Relaxed structures: C2/m Nb2Se(001) on P-3m1 BaMg2As2(10-11)

5 cells of Nb2Se(001) on 3 of BaMg2As2(10-11), with [150] along [1-10-1]; the film is strained by +0.9% and −4.2% in the plane and +1.9% along its normal. The learned potential PET-MAD placed the film on the substrate, for up to three pairs of terminations. DFT then relaxed up to 6 Å on each side of the interface, with the rest of the substrate held and the rest of the film rigid, and the same atoms of each slab alone.

The interface (42 As, 21 Ba, 42 Mg, 80 Nb and 40 Se atoms), relaxed in r2SCAN+rVV10:
225
Lattice="-6.702 -8.6433 0 6.702 -8.6433 0 0 0 53.76" pbc="T T F"
Mg -0.002 -14.163 6.507
Mg -2.236 -5.52 6.507
Mg 2.232 -5.52 6.507
As -2.235 -12.881 6.899
As 2.233 -12.881 6.899
As -0.001 -4.238 6.899
Ba -4.47 -10.366 7.03
Ba -0.001 -10.366 7.03
Ba 4.467 -10.366 7.03
As -0.002 -16.6 7.368
As -2.236 -7.957 7.368
As 2.232 -7.957 7.368
Mg -4.469 -6.723 8.221
Mg -0.001 -6.723 8.221
Mg 4.467 -6.723 8.221
Mg -2.235 -12.44 9.568
Mg 2.233 -12.44 9.568
Mg -0.001 -3.797 9.568
As -4.47 -11.137 10.332
As -0.002 -11.137 10.332
As 4.466 -11.137 10.332
Ba -2.236 -8.67 10.599
Ba 2.232 -8.67 10.599
Ba -0.002 -0.027 10.599
As -4.469 -6.188 10.832
As -0.001 -6.188 10.832
As 4.467 -6.188 10.832
Mg 0 -13.543 11.585
Mg -2.234 -4.899 11.585
Mg 2.234 -4.899 11.585
Mg -4.468 -10.691 13.042
Mg 0 -10.691 13.042
Mg 4.468 -10.691 13.042
As -2.234 -9.4 13.838
As 2.234 -9.4 13.838
As 0 -0.756 13.838
Ba -4.468 -6.929 14.044
Ba 0 -6.929 14.044
Ba 4.468 -6.929 14.044
As 0 -13.102 14.249
As -2.234 -4.458 14.249
As 2.234 -4.458 14.249
Mg -2.234 -11.81 15.045
Mg 2.234 -11.81 15.045
Mg 0 -3.167 15.045
Mg -2.234 -8.959 16.502
Mg 2.234 -8.959 16.502
Mg 0 -0.316 16.502
As -4.468 -7.668 17.298
As 0 -7.668 17.298
As 4.468 -7.668 17.298
Ba 0 -13.84 17.504
Ba -2.234 -5.197 17.504
Ba 2.234 -5.197 17.504
As -2.234 -11.369 17.709
As 2.234 -11.369 17.709
As 0 -2.726 17.709
Mg -4.468 -10.078 18.505
Mg 0 -10.078 18.505
Mg 4.468 -10.078 18.505
Mg -4.468 -7.227 19.962
Mg 0 -7.227 19.962
Mg 4.468 -7.227 19.962
As 0 -14.579 20.758
As -2.234 -5.935 20.758
As 2.234 -5.935 20.758
Ba -2.234 -12.108 20.964
Ba 2.234 -12.108 20.964
Ba 0 -3.465 20.964
As -4.468 -9.637 21.169
As 0 -9.637 21.169
As 4.468 -9.637 21.169
Mg 0 -16.989 21.965
Mg -2.234 -8.346 21.965
Mg 2.234 -8.346 21.965
Mg 0 -14.138 23.422
Mg -2.234 -5.494 23.422
Mg 2.234 -5.494 23.422
As 2.218 -12.852 24.195
As -2.234 -12.785 24.181
As 0.013 -4.254 24.206
Ba -0.006 -10.35 24.437
Ba 4.488 -10.404 24.38
Ba -4.485 -10.359 24.471
As 0.012 -16.566 24.633
As 2.248 -7.914 24.57
As -2.263 -7.918 24.708
Mg 4.49 -6.607 25.281
Mg 0.003 -6.686 25.418
Mg -4.493 -6.605 25.439
Mg -2.253 -12.309 26.828
Mg 2.256 -12.337 26.831
Mg -0.029 -3.776 26.826
As 4.505 -11.163 27.566
Ba 2.373 -8.671 27.726
As -4.59 -11.182 27.837
As 0.097 -10.982 27.795
As 4.523 -6.158 27.823
Ba 6.563 -8.653 27.976
As 0.029 -6.333 28.12
As -4.542 -6.092 28.123
Ba -2.237 -8.7 28.239
Mg 2.283 -5.075 28.421
Mg -0.103 -13.457 28.524
Mg -2.211 -4.883 28.727
Se 3.206 -8.779 30.818
Se 3.287 -12.225 30.871
Nb 1.307 -10.603 30.858
Nb 1.288 -6.97 30.898
Se 3.297 -5.328 30.943
Nb 1.483 -14.1 30.978
Se -3.271 -10.528 30.983
Se -3.272 -7.117 31.035
Nb 1.431 -3.468 30.957
Nb -5.228 -8.84 31.128
Se -0.533 -15.752 31.282
Se -0.531 -12.372 31.296
Se -0.533 -8.804 31.307
Se -0.563 -5.216 31.337
Se -0.576 -1.843 31.267
Nb -2.734 -12.286 33.046
Nb 3.927 -10.513 32.974
Nb 3.926 -7.088 32.981
Nb 1.648 -12.261 33.148
Nb -2.706 -8.816 33.081
Nb 1.636 -8.804 33.121
Nb -2.743 -5.311 33.052
Nb -5.038 -10.535 33.197
Nb -5.042 -7.083 33.214
Nb 1.642 -5.315 33.161
Nb -0.529 -14.03 33.339
Nb -0.51 -10.563 33.317
Nb 6.16 -8.805 33.34
Nb -0.513 -7.037 33.315
Nb -0.545 -3.557 33.353
Nb 3.814 -8.791 35.345
Nb 3.818 -12.245 35.355
Nb -2.864 -10.524 35.368
Nb -2.862 -7.058 35.368
Nb 3.821 -5.338 35.357
Nb 1.673 -13.99 35.511
Nb 1.674 -10.533 35.511
Nb -5.028 -8.804 35.511
Nb 1.674 -7.076 35.511
Nb 1.674 -3.618 35.511
Nb -0.616 -15.689 35.703
Nb -0.616 -12.232 35.703
Nb -0.616 -8.774 35.703
Nb -0.616 -5.317 35.703
Nb -0.616 -1.86 35.703
Se -2.835 -12.248 37.355
Se 3.867 -10.519 37.355
Se -2.835 -8.791 37.355
Se 3.867 -7.062 37.355
Se -2.835 -5.333 37.355
Se 0.008 -13.993 37.755
Se 0.008 -10.536 37.755
Se 0.008 -7.079 37.755
Se 0.008 -3.621 37.755
Se 0.008 -0.164 37.755
Nb 1.951 -12.258 37.946
Nb -4.751 -10.53 37.946
Nb 1.951 -8.801 37.946
Nb -4.751 -7.072 37.946
Nb 1.951 -5.344 37.946
Nb 0.925 -13.95 40.219
Nb 0.925 -10.493 40.219
Nb -5.777 -8.764 40.219
Nb 0.925 -7.035 40.219
Nb 0.925 -3.578 40.219
Se 2.867 -12.214 40.413
Se -3.835 -10.485 40.413
Se 2.867 -8.757 40.413
Se -3.835 -7.028 40.413
Se 2.867 -5.299 40.413
Se -0.992 -15.689 40.817
Se -0.992 -12.231 40.817
Se -0.992 -8.774 40.817
Se -0.992 -5.317 40.817
Se -0.992 -1.859 40.817
Nb -3.219 -12.241 42.465
Nb 3.483 -10.513 42.465
Nb -3.219 -8.784 42.465
Nb 3.483 -7.055 42.465
Nb -3.219 -5.327 42.465
Nb 1.198 -15.67 42.658
Nb 1.198 -12.213 42.658
Nb 1.198 -8.756 42.658
Nb 1.198 -5.298 42.658
Nb 1.198 -1.841 42.658
Nb -0.96 -13.945 42.817
Nb -0.96 -10.488 42.817
Nb 5.742 -8.759 42.817
Nb -0.96 -7.03 42.817
Nb -0.96 -3.573 42.817
Nb 3.462 -12.234 44.842
Nb -3.24 -10.505 44.842
Nb 3.462 -8.776 44.842
Nb -3.24 -7.048 44.842
Nb 3.462 -5.319 44.842
Nb 1.246 -13.958 45.004
Nb 1.246 -10.5 45.004
Nb -5.456 -8.772 45.004
Nb 1.246 -7.043 45.004
Nb 1.246 -3.586 45.004
Nb -1.065 -15.69 45.188
Nb -1.065 -12.233 45.188
Nb -1.065 -8.776 45.188
Nb -1.065 -5.318 45.188
Nb -1.065 -1.861 45.188
Se -3.224 -12.236 46.914
Se 3.478 -10.508 46.914
Se -3.224 -8.779 46.914
Se 3.478 -7.05 46.914
Se -3.224 -5.322 46.914
Nb 1.525 -12.236 47.091
Nb -5.177 -10.508 47.091
Nb 1.525 -8.779 47.091
Nb -5.177 -7.05 47.091
Nb 1.525 -5.322 47.091
Se -0.413 -13.966 47.291
Se -0.413 -10.508 47.291
Se 6.289 -8.78 47.291
Se -0.413 -7.051 47.291
Se -0.413 -3.594 47.291

The strained slab of C2/m Nb2Se(001) alone (80 Nb and 40 Se atoms), relaxed in r2SCAN+rVV10:
120
Lattice="-6.702 -8.6433 0 6.702 -8.6433 0 0 0 30.24" pbc="T T F"
Se 3.314 -12.274 6.892
Se -3.387 -10.545 6.892
Se 3.314 -8.817 6.892
Se -3.388 -7.088 6.892
Se 3.314 -5.359 6.892
Nb 1.399 -14.004 7.12
Nb 1.4 -10.547 7.12
Nb -5.303 -8.818 7.12
Nb 1.4 -7.089 7.12
Nb 1.4 -3.632 7.12
Se -0.565 -15.732 7.307
Se -0.565 -12.274 7.307
Se -0.565 -8.817 7.307
Se -0.565 -5.36 7.307
Se -0.565 -1.902 7.307
Nb -2.722 -12.277 9.033
Nb 3.98 -10.548 9.033
Nb -2.722 -8.82 9.033
Nb 3.98 -7.091 9.033
Nb -2.722 -5.362 9.033
Nb 1.665 -12.276 9.205
Nb -5.037 -10.548 9.205
Nb 1.665 -8.819 9.205
Nb -5.037 -7.09 9.205
Nb 1.665 -5.362 9.205
Nb -0.525 -14.006 9.358
Nb -0.525 -10.549 9.358
Nb 6.177 -8.82 9.358
Nb -0.525 -7.091 9.358
Nb -0.525 -3.634 9.358
Nb 3.846 -12.268 11.387
Nb -2.856 -10.54 11.387
Nb 3.846 -8.811 11.387
Nb -2.856 -7.082 11.387
Nb 3.846 -5.354 11.387
Nb 1.691 -14.01 11.541
Nb 1.691 -10.553 11.541
Nb -5.011 -8.824 11.541
Nb 1.691 -7.095 11.541
Nb 1.691 -3.638 11.541
Nb -0.599 -15.708 11.733
Nb -0.599 -12.251 11.733
Nb -0.599 -8.794 11.733
Nb -0.599 -5.336 11.733
Nb -0.599 -1.879 11.733
Se -2.818 -12.268 13.385
Se 3.884 -10.539 13.385
Se -2.818 -8.81 13.385
Se 3.884 -7.082 13.385
Se -2.818 -5.353 13.385
Se 0.025 -14.013 13.785
Se 0.025 -10.556 13.785
Se 0.025 -7.098 13.785
Se 0.025 -3.641 13.785
Se 0.025 -0.184 13.785
Nb 1.968 -12.278 13.976
Nb -4.734 -10.549 13.976
Nb 1.968 -8.82 13.976
Nb -4.734 -7.092 13.976
Nb 1.968 -5.363 13.976
Nb 0.942 -13.97 16.249
Nb 0.942 -10.512 16.249
Nb -5.76 -8.784 16.249
Nb 0.942 -7.055 16.249
Nb 0.942 -3.598 16.249
Se 2.884 -12.234 16.442
Se -3.818 -10.505 16.442
Se 2.884 -8.776 16.442
Se -3.818 -7.048 16.442
Se 2.884 -5.319 16.442
Se -0.975 -15.708 16.847
Se -0.975 -12.251 16.847
Se -0.975 -8.794 16.847
Se -0.975 -5.336 16.847
Se -0.975 -1.879 16.847
Nb -3.202 -12.261 18.495
Nb 3.5 -10.532 18.495
Nb -3.202 -8.804 18.495
Nb 3.5 -7.075 18.495
Nb -3.202 -5.346 18.495
Nb 1.215 -15.69 18.688
Nb 1.215 -12.233 18.688
Nb 1.215 -8.775 18.688
Nb 1.215 -5.318 18.688
Nb 1.215 -1.861 18.688
Nb -0.943 -13.965 18.847
Nb -0.943 -10.507 18.847
Nb 5.759 -8.779 18.847
Nb -0.943 -7.05 18.847
Nb -0.943 -3.593 18.847
Nb 3.479 -12.253 20.872
Nb -3.223 -10.525 20.872
Nb 3.479 -8.796 20.872
Nb -3.223 -7.067 20.872
Nb 3.479 -5.339 20.872
Nb 1.263 -13.977 21.034
Nb 1.263 -10.52 21.034
Nb -5.439 -8.791 21.034
Nb 1.263 -7.063 21.034
Nb 1.263 -3.605 21.034
Nb -1.048 -15.71 21.218
Nb -1.048 -12.253 21.218
Nb -1.048 -8.795 21.218
Nb -1.048 -5.338 21.218
Nb -1.048 -1.881 21.218
Se -3.207 -12.256 22.944
Se 3.495 -10.527 22.944
Se -3.207 -8.799 22.944
Se 3.495 -7.07 22.944
Se -3.207 -5.341 22.944
Nb 1.542 -12.256 23.121
Nb -5.16 -10.527 23.121
Nb 1.542 -8.799 23.121
Nb -5.16 -7.07 23.121
Nb 1.542 -5.341 23.121
Se -0.395 -13.985 23.321
Se -0.396 -10.528 23.321
Se 6.306 -8.799 23.321
Se -0.395 -7.071 23.321
Se -0.395 -3.613 23.321
